Relaxed crystal structures

AgHgPS4 (Pc), relaxed in r2SCAN:
{"group": "Pn", "cell": {"a": 8.185, "b": 6.511, "c": 6.237, "beta": 90}, "sites": [["Ag", "2a", 0.25, 0.2892, 0], ["Hg", "2a", 0.7751, 0.2813, 0.0038], ["P", "2a", 0.0094, 0.8114, -0.0078], ["S", "2a", 0.0082, 0.8457, 0.3186], ["S", "2a", 0.0127, 0.0935, 0.8378], ["S", "2a", 0.2262, 0.6749, 0.9053], ["S", "2a", 0.7946, 0.676, 0.8999]]}

Ag2HgI4 (I-4), relaxed in r2SCAN:
{"group": "I-4", "cell": {"a": 6.431, "c": 12.921}, "sites": [["Hg", "2a", 0, 0, 0], ["Ag", "2b", 0, 0, 0.5], ["Ag", "2c", 0, 0.5, 0.25], ["I", "8g", 0.2638, 0.2354, 0.1319]]}

Ag2HgBr4 (I-4), relaxed in r2SCAN:
{"group": "I-4", "cell": {"a": 6.071, "c": 12.064}, "sites": [["Hg", "2a", 0, 0, 0], ["Ag", "2b", 0, 0, 0.5], ["Ag", "2c", 0, 0.5, 0.25], ["Br", "8g", 0.2652, 0.2285, 0.1327]]}

Ag2HgI4 (I-42m), relaxed in r2SCAN:
{"group": "I-42m", "cell": {"a": 6.492, "c": 12.791}, "sites": [["Hg", "2a", 0, 0, 0], ["Ag", "4d", 0, 0.5, 0.25], ["I", "8i", 0.2615, 0.2615, 0.1193]]}

Ag2HgI4 (P-42m), relaxed in r2SCAN:
{"group": "P-42m", "cell": {"a": 6.501, "c": 6.37}, "sites": [["Hg", "1a", 0, 0, 0], ["Ag", "2f", 0.5, 0, 0.5], ["I", "4n", 0.2619, 0.2619, 0.2379]]}

Ag2HgI2Br2 (C2), relaxed in r2SCAN:
{"group": "I2", "cell": {"a": 6.362, "b": 12.238, "c": 6.313, "beta": 88.31}, "sites": [["Hg", "2a", 0, 0, 0], ["Ag", "2a", 0, 0.4844, 0], ["Ag", "2b", 0.5, 0.2515, 0], ["I", "4c", 0.2351, 0.1271, 0.2738], ["Br", "4c", 0.7497, 0.8634, 0.2342]]}

Ag2WS4 (I-4), relaxed in r2SCAN:
{"group": "I-4", "cell": {"a": 5.593, "c": 10.619}, "sites": [["W", "2a", 0, 0, 0], ["Ag", "2b", 0, 0, 0.5], ["Ag", "2c", 0, 0.5, 0.25], ["S", "8g", 0.2452, 0.2015, 0.1235]]}

Ag2HgI3Cl (P1), relaxed in r2SCAN:
{"group": "P1", "cell": {"a": 6.327, "b": 6.268, "c": 7.777, "alpha": 114.29, "beta": 113.06, "gamma": 91.48}, "sites": [["Ag", "1a", 0.2713, 0.7492, 0.4904], ["Ag", "1a", 0.5129, 0.506, 0.0285], ["Hg", "1a", 0, 0, 0], ["I", "1a", 0.1361, 0.6203, 0.7502], ["I", "1a", 0.6542, 0.1561, 0.748], ["I", "1a", 0.8879, 0.9229, 0.2873], ["Cl", "1a", 0.3649, 0.3779, 0.2454]]}

Ag2HgBr4 (P-42m), relaxed in r2SCAN:
{"group": "P-42m", "cell": {"a": 6.11, "c": 6.037}, "sites": [["Hg", "1a", 0, 0, 0], ["Ag", "2f", 0.5, 0, 0.5], ["Br", "4n", 0.2621, 0.2621, 0.2324]]}

LiAgHgI4 (P222), relaxed in r2SCAN:
{"group": "P222", "cell": {"a": 6.514, "b": 6.384, "c": 6.357}, "sites": [["Hg", "1a", 0, 0, 0], ["Ag", "1f", 0.5, 0, 0.5], ["Li", "1g", 0, 0.5, 0.5], ["I", "4u", 0.2571, 0.2664, 0.2427]]}
